Relaxed structures from a DFT study of these cases:
- an O vacancy with added F near the interface of amorphous HfO2 on amorphous InGaZnO4
- an O vacancy near the interface of amorphous HfO2 on amorphous InGaZnO4

They can include metastable forms and reference structures, such as a clean host or a free molecule. Learned potentials proposed many of the starting structures, and made any amorphous part.

A periodic cell (FGa20Hf40In20O159Zn20, charge +1), relaxed in r2SCAN:
260
Lattice="11 0 0 0 11 0 0 0 26.3517" pbc="T T T"
O 7.857 1.036 0.053
O 6.047 8.391 0.095
In 1.72 9.306 0.231
O 4.386 5.694 0.429
O 5.17 0.079 0.451
Ga 0.869 4.337 0.709
O 3.435 8.256 0.659
In 9.515 2.166 0.877
O 10.375 5.592 0.886
Zn 5.231 2.014 0.993
O 0.205 7.958 1.117
O 7.614 9.77 1.528
Zn 6.972 7.501 1.587
O 7.173 5.425 1.69
In 4.834 9.563 1.811
In 9.688 9.572 1.847
O 0.739 10.291 1.84
In 1.872 1.041 1.901
O 0.75 2.844 1.977
O 1.842 5.368 1.977
Zn 7.265 0.595 2.064
O 3.652 2.15 2.189
Ga 8.99 5.504 2.224
In 3.632 6.6 2.191
O 8.778 7.451 2.297
O 6.612 2.419 2.364
Ga 0.645 6.765 2.473
O 9.257 0.838 2.619
O 9.211 3.654 2.636
O 5.353 7.743 2.776
O 3.191 10.442 2.821
Zn 2.939 3.772 2.881
Zn 6.174 4.21 2.885
O 1.977 7.824 3.133
O 5.828 10.857 3.38
O 4.497 4.884 3.467
O 10.449 5.925 3.639
Ga 1.606 9.616 3.564
Zn 4.212 0.933 3.709
In 0.087 3.836 3.781
Zn 8.125 2.46 3.853
O 10.319 9.286 3.917
O 1.205 0.617 4.089
In 9.101 7.605 4.495
In 10.169 0.368 4.576
O 1.979 3.987 4.569
O 7.653 5.98 4.551
In 5.78 7.172 4.743
Ga 6.812 10.374 4.825
O 3.669 6.829 4.95
O 7.269 8.648 4.991
O 6.752 3.275 5.05
O 8.139 0.683 5.197
O 10.149 2.617 5.165
O 3.714 1.716 5.393
O 2.054 9.446 5.432
In 3.621 4.812 5.535
Ga 7.236 4.813 5.915
In 1.993 0.613 6.087
Zn 5.402 2.167 6.052
Ga 2.978 8.016 6.117
O 5.947 0.09 6.309
O 5.621 5.624 6.346
O 9.882 7.524 6.462
O 10.921 10.74 6.491
O 4.72 8.485 6.743
Zn 0.366 8.813 6.731
Ga 10.591 3.006 6.907
Ga 7.702 0.967 7.052
O 0.07 4.723 7.324
O 8.296 4.918 7.438
O 1.778 7.434 7.367
O 3.223 4.507 7.546
Ga 9.787 6.049 7.489
Ga 4.844 10.169 7.467
O 0.938 1.889 7.596
O 6.441 2.241 7.697
Zn 5.488 6.979 7.742
O 3.115 10.759 7.737
O 9.155 2.148 7.768
O 8.435 10.545 7.973
Zn 1.694 5.625 8.062
In 10.347 0.356 8.461
O 0.626 9.528 8.806
In 7.778 3.427 8.944
O 7.044 7.31 8.866
O 5.706 10.455 9.038
Zn 1.929 2.284 9.139
Ga 4.083 4.508 9.243
O 10.37 6.579 9.236
O 4.441 6.419 9.257
In 7.581 9.225 9.252
Ga 2.389 10.019 9.292
Zn 5.429 1.452 9.387
O 3.828 2.655 9.481
O 6.02 4.395 9.947
Ga 10.989 8.25 9.974
O 2.319 5.444 10.07
O 3.692 8.957 10.071
O 2.009 0.451 10.335
O 7.1 1.983 10.311
O 9.858 0.764 10.443
In 6.236 6.378 10.541
Ga 3.166 7.164 10.546
O 9.347 8.816 10.506
O 9.042 3.954 10.582
Ga 9.8 5.586 10.66
O 1.266 2.796 10.902
O 1.435 7.934 11.081
Ga 4.989 9.997 11.095
O 6.84 9.529 11.204
O 4.979 0.828 11.305
In 8 0.49 11.394
F 8.256 6.438 11.368
Zn 0.449 0.523 11.543
In 3.239 1.868 11.546
Ga 1.682 4.432 11.612
Zn 6.499 3.162 11.778
O 0.019 5.273 11.94
O 4.627 6.77 11.876
O 3.51 3.989 11.96
In 9.646 3.145 12.496
In 8.88 8.62 12.533
O 0.113 9.854 12.602
O 4.449 9.477 12.8
O 7.803 2.093 12.929
Ga 4.408 5.23 12.905
Ga 1.095 8.316 12.986
O 6.052 4.403 13.14
O 10.806 1.582 13.184
O 8.323 10.573 13.226
O 2.659 1.003 13.345
O 2.1 6.688 13.41
O 10.442 7.449 13.453
O 1.354 3.945 13.564
Zn 5.748 8.372 13.552
O 7.461 7.681 13.667
Zn 10.272 10.808 14.044
O 9.614 4.434 14.109
Hf 0.261 5.671 14.122
Zn 3.398 10.347 14.127
Hf 1.453 2.157 14.438
Hf 7.473 0.957 14.731
O 4.275 5.503 14.748
O 1.957 8.877 14.679
O 5.732 2.28 15.12
Zn 8.366 7.023 15.209
Hf 3.057 7.14 15.241
Hf 5.813 4.286 15.309
O 4.826 8.201 15.308
O 0.69 0.299 15.527
O 8.984 10.883 15.597
O 6.085 10.821 15.716
O 8.488 2.377 15.761
O 2.894 2.619 15.842
O 7.406 5.348 15.789
O 1.593 5.736 15.805
O 10.075 6.153 15.903
O 0.165 2.782 15.954
O 3.391 10.733 16.041
Hf 9.267 4.23 16.209
Hf 4.535 1.308 16.51
Hf 10.076 1.158 16.668
O 7.711 8.226 16.663
Hf 1.422 9.757 16.67
Hf 5.9 9.058 16.796
O 2.504 7.866 17.111
O 10.887 8.319 17.104
O 5.442 4.232 17.295
Hf 1.784 3.359 17.464
Hf 0.644 6.471 17.481
O 10.903 4.396 17.594
O 5.246 7.378 17.873
O 10.495 10.616 17.931
O 5.838 1.433 18.036
O 8.345 4.54 17.983
Hf 9.113 8.82 18.131
Hf 6.744 5.96 18.168
O 9.345 2.009 18.345
O 3.464 2.28 18.26
O 2.295 10.283 18.332
O 2.128 5.169 18.53
O 5.123 9.88 18.537
O 1.018 1.987 18.628
O 7.946 10.387 18.596
Hf 3.575 8.488 19.014
Hf 5.21 3.18 19.142
O 8.139 7.188 19.051
Hf 9.86 3.828 19.312
O 10.603 6.098 19.306
O 1.651 7.761 19.618
Hf 9.648 0.474 19.694
Hf 2.549 0.841 19.678
O 5.857 5.203 19.712
Hf 6.303 0.236 19.773
O 9.98 8.828 19.993
O 6.831 2.459 20.158
O 4.538 1.249 20.363
Hf 1.412 5.765 20.382
O 8.636 4.805 20.535
O 0.493 0.159 20.611
O 4.258 7.536 20.623
O 2.989 9.89 20.596
O 0.472 4.03 20.71
O 9.672 2.257 20.802
O 4.141 3.807 20.781
Hf 9.262 6.74 20.865
O 8.098 0.178 20.957
Hf 0.799 9.105 21.03
O 2.261 1.975 21.384
O 5.971 9.905 21.44
Hf 4.67 5.678 21.613
Hf 7.552 3.511 21.713
O 0.177 7.011 21.728
O 7.868 7.817 21.814
Hf 0.384 2.254 21.894
O 2.554 5.923 22.002
Hf 4.121 2.315 22.318
O 6.524 5.171 22.279
Hf 4.173 9.207 22.259
Hf 7.889 9.758 22.401
O 2.073 8.675 22.59
O 10.06 9.534 22.558
O 4.015 0.201 22.828
O 6.158 2.401 22.853
O 8.98 5.67 22.856
O 5.08 7.366 23.075
O 4.153 4.27 23.21
O 8.693 2.908 23.274
O 0.595 0.813 23.447
O 0.408 3.407 23.522
Hf 7.26 6.699 23.54
Hf 1.523 6.952 23.464
O 8.506 0.1 24.012
O 7.263 8.733 24.11
O 3.253 2.102 24.285
Hf 9.674 4.429 24.355
Hf 10.389 10.409 24.367
O 6.11 0.287 24.549
O 3.956 9.246 24.495
Hf 7.287 1.988 24.579
O 0.095 6.014 24.611
O 2.949 6.324 24.701
Hf 4.111 0.225 24.862
O 5.896 5.825 24.87
O 0.605 8.617 24.877
Hf 1.192 2.051 25.006
Hf 3.998 4.333 25.181
O 8.486 6.309 25.263
Hf 4.585 7.402 25.305
O 8.236 3.583 25.638
O 5.564 3.042 25.714
Hf 7.26 10.013 25.783
O 10.777 0.799 25.913
O 10.741 3.339 25.916
Hf 10.144 7.267 25.87
O 9.293 9.242 25.903
O 2.26 3.671 26.011
O 2.366 0.374 26.102
Zn 6.86 4.834 26.236

A periodic cell (FGa20Hf40In20O159Zn20, charge +1), relaxed in HSE06:
260
Lattice="11 0 0 0 11 0 0 0 26.3517" pbc="T T T"
O 7.874 1.057 0.05
O 6.053 8.415 0.099
In 1.711 9.315 0.249
O 4.374 5.72 0.424
O 5.171 0.088 0.469
Ga 0.866 4.334 0.715
O 3.43 8.28 0.656
In 9.529 2.15 0.884
O 10.389 5.608 0.882
Zn 5.22 2.024 0.996
O 0.187 7.974 1.124
O 7.658 9.786 1.509
Zn 6.965 7.488 1.58
O 7.184 5.422 1.669
In 4.832 9.568 1.809
In 1.875 1.039 1.914
In 9.696 9.543 1.862
O 0.734 10.298 1.855
O 0.77 2.849 1.992
O 1.842 5.377 1.969
Zn 7.261 0.595 2.059
O 3.64 2.149 2.2
Ga 8.996 5.508 2.213
In 3.623 6.609 2.179
O 8.768 7.444 2.306
O 6.595 2.421 2.368
Ga 0.64 6.765 2.464
O 9.228 3.668 2.623
O 9.236 0.893 2.658
O 5.339 7.747 2.764
O 3.197 10.443 2.817
Zn 2.936 3.781 2.887
Zn 6.166 4.222 2.861
O 1.973 7.83 3.111
O 5.848 10.842 3.393
O 4.492 4.9 3.455
O 10.452 5.924 3.629
Ga 1.627 9.62 3.565
Zn 4.23 0.931 3.704
Zn 8.134 2.456 3.826
In 0.088 3.842 3.785
O 10.271 9.293 3.922
O 1.207 0.6 4.098
O 7.635 5.975 4.529
In 9.079 7.599 4.496
In 10.174 0.369 4.583
O 1.978 4.007 4.575
In 5.767 7.16 4.72
Ga 6.823 10.365 4.847
O 3.665 6.835 4.952
O 7.246 8.629 4.982
O 6.78 3.237 5.06
O 8.163 0.642 5.245
O 10.191 2.63 5.185
O 3.729 1.684 5.402
O 2.046 9.435 5.427
In 3.608 4.834 5.537
Ga 7.232 4.799 5.882
In 2.004 0.609 6.086
Zn 5.42 2.142 6.068
Ga 2.979 8.02 6.124
O 5.965 0.071 6.337
O 5.607 5.589 6.297
O 9.882 7.503 6.441
O 10.936 10.736 6.489
O 4.716 8.472 6.733
Zn 0.36 8.792 6.723
Ga 10.606 3.023 6.933
Ga 7.72 0.967 7.084
O 0.042 4.739 7.41
O 8.296 4.895 7.396
O 1.775 7.423 7.358
Ga 9.746 6.07 7.52
Ga 4.859 10.138 7.476
O 0.967 1.9 7.606
O 3.249 4.495 7.556
O 6.444 2.222 7.726
Zn 5.499 6.942 7.702
O 3.126 10.722 7.717
O 9.16 2.166 7.775
Zn 1.713 5.608 8.057
O 8.423 10.588 8.09
In 10.366 0.372 8.422
O 7.117 7.263 8.7
O 0.59 9.537 8.826
In 7.748 3.478 8.924
O 5.724 10.377 9.059
Zn 1.996 2.261 9.16
O 4.411 6.437 9.225
In 7.528 9.168 9.248
Ga 4.131 4.531 9.255
O 10.272 6.651 9.27
Ga 2.364 10.006 9.261
Zn 5.468 1.379 9.438
O 3.903 2.679 9.541
O 6.071 4.536 10.008
Ga 10.898 8.319 10.021
O 2.323 5.383 10.106
O 3.582 8.894 10.059
O 2.11 0.46 10.3
O 7.093 2.041 10.322
O 10.026 0.868 10.387
In 6.181 6.622 10.512
O 9.257 8.948 10.547
O 8.993 3.969 10.607
Ga 3.085 7.113 10.556
Ga 9.766 5.596 10.663
O 1.313 2.742 10.942
O 1.332 7.877 11.086
O 6.471 8.707 11.086
Ga 4.908 9.81 11.109
O 5.002 0.641 11.278
In 8.256 0.746 11.356
F 8.267 6.468 11.391
Zn 0.584 0.637 11.54
In 3.357 1.827 11.562
Zn 6.677 3.398 11.738
Ga 1.688 4.377 11.653
O 10.977 5.204 11.945
O 4.479 6.698 11.86
O 3.478 3.904 12.095
In 9.769 3.27 12.549
In 8.7 8.583 12.515
O 0.169 9.917 12.541
O 4.332 9.414 12.831
O 7.915 2.211 12.907
Ga 4.411 5.203 12.909
Ga 1.033 8.332 12.971
O 7.98 10.554 12.967
O 10.79 1.603 13.186
O 6.069 4.447 13.199
O 2.637 1.024 13.333
O 2.008 6.718 13.438
O 10.362 7.496 13.422
O 1.259 3.959 13.61
Zn 5.681 8.356 13.566
O 7.399 7.686 13.76
Zn 10.347 10.786 13.987
Zn 3.331 10.352 14.139
O 9.569 4.5 14.165
Hf 0.222 5.732 14.154
Hf 1.442 2.161 14.46
Hf 7.405 0.998 14.623
O 1.888 8.89 14.707
O 4.245 5.524 14.753
O 5.693 2.304 15.095
Hf 3.018 7.164 15.238
Hf 5.781 4.315 15.327
Zn 8.344 7.023 15.259
O 4.783 8.221 15.343
O 8.967 10.912 15.344
O 0.665 0.307 15.517
O 8.424 2.372 15.743
O 6.081 10.85 15.702
O 1.565 5.769 15.812
O 2.862 2.631 15.859
O 7.37 5.364 15.869
O 10.055 6.165 15.945
O 0.118 2.752 15.976
O 3.363 10.766 16.05
Hf 9.246 4.221 16.235
Hf 4.532 1.316 16.513
Hf 9.994 1.137 16.582
O 7.711 8.269 16.681
Hf 1.393 9.765 16.691
Hf 5.89 9.074 16.796
O 2.491 7.879 17.122
O 10.878 8.313 17.14
O 5.416 4.22 17.314
Hf 1.767 3.348 17.498
Hf 0.642 6.472 17.504
O 10.903 4.399 17.593
O 5.271 7.385 17.883
O 10.468 10.621 17.855
O 5.828 1.431 18.043
O 8.348 4.526 18.013
Hf 6.738 5.943 18.179
Hf 9.102 8.797 18.155
O 9.368 2.008 18.297
O 3.457 2.264 18.259
O 2.276 10.283 18.349
O 2.116 5.159 18.542
O 5.119 9.884 18.533
O 7.962 10.4 18.582
O 1.025 2.03 18.721
Hf 3.574 8.492 19.023
O 8.141 7.17 19.062
Hf 5.197 3.166 19.155
Hf 9.875 3.812 19.316
O 10.605 6.085 19.326
O 1.653 7.75 19.625
Hf 9.664 0.474 19.655
Hf 2.551 0.84 19.693
O 5.859 5.177 19.725
Hf 6.312 0.241 19.773
O 9.984 8.846 19.997
O 6.824 2.445 20.166
O 4.538 1.253 20.369
Hf 1.408 5.762 20.398
O 8.653 4.784 20.549
O 0.498 0.144 20.6
O 4.257 7.531 20.625
O 3 9.883 20.599
O 0.463 4.038 20.747
O 9.696 2.234 20.765
O 4.138 3.804 20.797
O 8.12 0.168 20.934
Hf 9.263 6.718 20.881
Hf 0.801 9.101 21.033
O 2.263 1.961 21.408
O 5.985 9.915 21.437
Hf 4.665 5.679 21.626
Hf 7.525 3.526 21.71
O 0.183 7.016 21.731
O 7.882 7.821 21.818
Hf 0.383 2.245 21.891
O 2.553 5.926 22.011
Hf 4.119 2.313 22.331
O 6.52 5.188 22.288
Hf 4.185 9.212 22.26
Hf 7.907 9.763 22.39
O 2.08 8.679 22.59
O 10.069 9.534 22.57
O 4.032 0.203 22.84
O 6.157 2.412 22.865
O 8.978 5.683 22.855
O 5.084 7.376 23.073
O 8.693 2.917 23.24
O 4.15 4.27 23.219
O 0.59 0.817 23.454
O 0.398 3.393 23.531
Hf 7.26 6.717 23.543
Hf 1.531 6.964 23.467
O 8.508 0.108 24.008
O 7.265 8.751 24.101
O 3.249 2.092 24.295
Hf 9.68 4.429 24.337
Hf 10.392 10.411 24.372
O 3.967 9.253 24.489
O 6.112 0.307 24.574
Hf 7.3 1.994 24.569
O 0.1 6.018 24.601
O 2.958 6.338 24.699
Hf 4.115 0.225 24.872
O 5.897 5.852 24.877
O 0.62 8.624 24.891
Hf 1.191 2.054 25.009
Hf 3.99 4.356 25.186
O 8.497 6.329 25.253
Hf 4.587 7.42 25.31
O 8.233 3.596 25.591
O 5.553 3.076 25.732
Hf 7.279 10.024 25.777
O 10.783 0.8 25.918
O 10.729 3.337 25.931
Hf 10.152 7.27 25.86
O 9.302 9.24 25.882
O 2.25 3.683 26.003
O 2.366 0.366 26.115
Zn 6.857 4.823 26.219

A periodic cell (Ga20Hf40In20O160Zn20), relaxed in r2SCAN:
260
Lattice="11 0 0 0 11 0 0 0 26.3517" pbc="T T T"
O 7.863 1.038 0.047
O 6.056 8.389 0.102
In 1.725 9.303 0.238
O 4.386 5.7 0.436
O 5.174 0.078 0.454
Ga 0.876 4.338 0.714
O 3.442 8.257 0.667
In 9.514 2.173 0.878
O 10.38 5.598 0.894
Zn 5.237 2.018 0.992
O 0.206 7.963 1.117
O 7.62 9.779 1.528
Zn 6.977 7.502 1.603
O 7.181 5.427 1.697
In 4.84 9.565 1.819
O 0.741 10.297 1.841
In 1.878 1.044 1.904
In 9.692 9.572 1.855
O 0.76 2.85 1.984
O 1.846 5.37 1.981
Zn 7.269 0.601 2.065
O 3.659 2.151 2.188
Ga 8.995 5.515 2.239
In 3.643 6.595 2.216
O 6.63 2.429 2.341
O 8.787 7.462 2.303
Ga 0.65 6.768 2.469
O 9.26 0.854 2.628
O 9.224 3.663 2.642
O 5.361 7.752 2.789
O 3.196 10.445 2.825
Zn 2.949 3.768 2.9
Zn 6.186 4.21 2.912
O 1.98 7.832 3.125
O 5.84 10.869 3.388
O 4.499 4.88 3.464
O 10.457 5.934 3.642
Ga 1.605 9.62 3.571
Zn 4.22 0.937 3.712
In 0.101 3.848 3.79
Zn 8.14 2.462 3.851
O 10.331 9.303 3.919
O 1.221 0.631 4.087
O 7.658 6.005 4.541
In 9.12 7.616 4.516
In 10.187 0.391 4.585
O 1.991 4 4.585
In 5.786 7.206 4.771
Ga 6.831 10.399 4.836
O 3.668 6.826 4.936
O 6.758 3.291 5.019
O 7.292 8.674 4.978
O 8.159 0.704 5.212
O 10.186 2.64 5.19
O 3.731 1.738 5.387
O 2.058 9.448 5.427
In 3.634 4.817 5.563
Ga 7.253 4.825 5.897
In 2.013 0.632 6.089
Zn 5.416 2.178 6.066
Ga 2.985 8.018 6.11
O 5.963 0.103 6.319
O 5.622 5.609 6.322
O 9.91 7.534 6.469
O 10.949 10.754 6.485
O 4.745 8.476 6.699
Zn 0.386 8.813 6.763
Ga 10.623 3.062 6.938
Ga 7.729 1.001 7.075
O 0.075 4.776 7.393
O 8.332 4.904 7.394
O 1.81 7.439 7.379
Ga 4.871 10.149 7.462
O 0.989 1.931 7.6
O 3.267 4.516 7.589
Ga 9.766 6.104 7.569
O 6.455 2.266 7.696
Zn 5.501 6.96 7.738
O 3.137 10.73 7.704
O 9.18 2.182 7.761
O 8.441 10.608 8.047
Zn 1.723 5.63 8.112
In 10.386 0.393 8.434
O 7.151 7.284 8.658
O 0.607 9.548 8.812
In 7.784 3.482 8.933
O 5.735 10.415 9.04
Zn 2.003 2.279 9.164
In 7.547 9.19 9.232
Ga 4.175 4.529 9.282
O 4.484 6.439 9.288
O 10.3 6.664 9.303
Ga 2.38 10.008 9.26
Zn 5.484 1.394 9.434
O 3.918 2.667 9.531
O 6.078 4.473 10.003
Ga 10.903 8.335 10.033
O 3.631 8.905 10.021
O 2.348 5.418 10.109
O 2.145 0.475 10.288
O 7.147 1.98 10.285
O 10.085 0.951 10.39
O 9.292 9.085 10.532
O 9.024 3.97 10.584
In 6.319 6.582 10.552
Ga 3.138 7.14 10.574
Ga 9.625 5.698 10.761
O 1.327 2.758 10.945
O 1.368 7.909 11.078
O 6.494 8.79 11.099
Ga 4.916 9.845 11.11
O 5.044 0.673 11.308
In 8.299 0.662 11.331
O 8.193 6.532 11.469
Zn 0.629 0.644 11.552
In 3.378 1.854 11.57
Ga 1.671 4.415 11.643
Zn 6.692 3.34 11.725
O 10.962 5.226 11.941
O 4.553 6.747 11.913
O 3.484 3.947 12.051
In 8.543 8.414 12.428
In 9.77 3.253 12.485
O 0.308 9.976 12.568
O 4.247 9.411 12.795
O 7.897 2.157 12.891
Ga 4.439 5.204 12.9
Ga 1.037 8.338 12.966
O 8.144 10.508 12.995
O 10.755 1.583 13.196
O 6.073 4.394 13.192
O 2.651 1.041 13.341
O 2.005 6.705 13.427
O 10.354 7.516 13.42
Zn 5.536 8.243 13.5
O 1.256 3.947 13.596
O 7.286 7.786 13.903
Zn 10.188 10.721 13.887
O 9.557 4.466 14.15
Hf 0.186 5.728 14.122
Zn 3.285 10.341 14.132
Hf 1.401 2.143 14.443
Hf 7.4 0.982 14.616
O 4.242 5.502 14.75
O 1.872 8.861 14.738
O 5.678 2.278 15.082
Hf 2.985 7.125 15.244
Hf 5.778 4.291 15.311
Zn 8.333 7.026 15.261
O 4.72 8.206 15.335
O 8.937 10.879 15.386
O 0.646 0.295 15.52
O 8.398 2.357 15.739
O 6.063 10.832 15.694
O 1.532 5.726 15.807
O 2.838 2.609 15.855
O 7.358 5.351 15.86
O 10.024 6.161 15.934
O 0.092 2.751 15.973
O 3.349 10.743 16.045
Hf 9.238 4.203 16.218
Hf 4.51 1.302 16.496
Hf 9.988 1.113 16.571
O 7.667 8.21 16.738
Hf 1.363 9.758 16.674
Hf 5.859 9.056 16.752
O 2.453 7.838 17.137
O 10.843 8.305 17.138
O 5.398 4.205 17.302
Hf 1.749 3.341 17.481
Hf 0.621 6.465 17.491
O 10.887 4.396 17.591
O 5.217 7.372 17.879
O 10.462 10.614 17.871
O 5.817 1.423 18.029
O 8.333 4.527 18.009
Hf 6.729 5.962 18.153
Hf 9.082 8.789 18.165
O 9.352 2.009 18.292
O 3.442 2.256 18.259
O 2.265 10.271 18.34
O 2.112 5.146 18.541
O 5.114 9.872 18.515
O 7.958 10.406 18.586
O 1.004 2.023 18.718
Hf 3.564 8.475 18.999
Hf 5.19 3.167 19.133
O 8.121 7.16 19.086
Hf 9.856 3.816 19.305
O 10.594 6.082 19.325
Hf 9.647 0.485 19.648
O 1.644 7.749 19.639
Hf 2.54 0.831 19.679
O 5.849 5.188 19.708
Hf 6.298 0.231 19.757
O 9.973 8.814 20.006
O 6.821 2.442 20.146
O 4.531 1.241 20.365
Hf 1.408 5.753 20.391
O 0.478 0.142 20.602
O 8.644 4.784 20.558
O 4.255 7.531 20.621
O 2.988 9.88 20.598
O 0.456 4.031 20.745
O 9.663 2.245 20.777
O 4.129 3.799 20.784
O 8.107 0.169 20.94
Hf 9.258 6.718 20.886
Hf 0.795 9.097 21.033
O 2.254 1.955 21.401
O 5.972 9.903 21.431
Hf 4.672 5.673 21.603
Hf 7.534 3.497 21.699
O 0.177 7.004 21.743
O 7.864 7.815 21.819
Hf 0.372 2.242 21.882
O 2.557 5.92 22.007
Hf 4.175 9.199 22.25
Hf 4.113 2.307 22.317
O 6.525 5.168 22.279
Hf 7.896 9.76 22.391
O 2.074 8.673 22.596
O 10.059 9.524 22.569
O 4.018 0.191 22.831
O 6.151 2.391 22.853
O 8.981 5.688 22.87
O 5.083 7.362 23.074
O 4.155 4.264 23.212
O 8.687 2.912 23.259
O 0.591 0.807 23.448
O 0.397 3.393 23.522
Hf 7.253 6.704 23.544
Hf 1.525 6.951 23.466
O 8.507 0.105 24.005
O 7.261 8.739 24.109
O 3.249 2.092 24.285
Hf 9.676 4.425 24.348
Hf 10.387 10.407 24.37
O 3.957 9.241 24.5
O 6.11 0.289 24.553
Hf 7.287 1.988 24.575
O 0.096 6.01 24.616
O 2.952 6.322 24.705
Hf 4.111 0.219 24.863
O 5.893 5.822 24.875
O 0.607 8.616 24.882
Hf 1.19 2.051 25.003
Hf 4.004 4.338 25.183
O 8.48 6.315 25.274
Hf 4.584 7.402 25.317
O 8.238 3.584 25.629
O 5.567 3.043 25.711
Hf 7.261 10.013 25.783
O 10.776 0.804 25.915
O 10.742 3.345 25.921
Hf 10.143 7.265 25.873
O 9.292 9.243 25.903
O 2.263 3.672 26.007
O 2.367 0.37 26.104
Zn 6.87 4.84 26.242
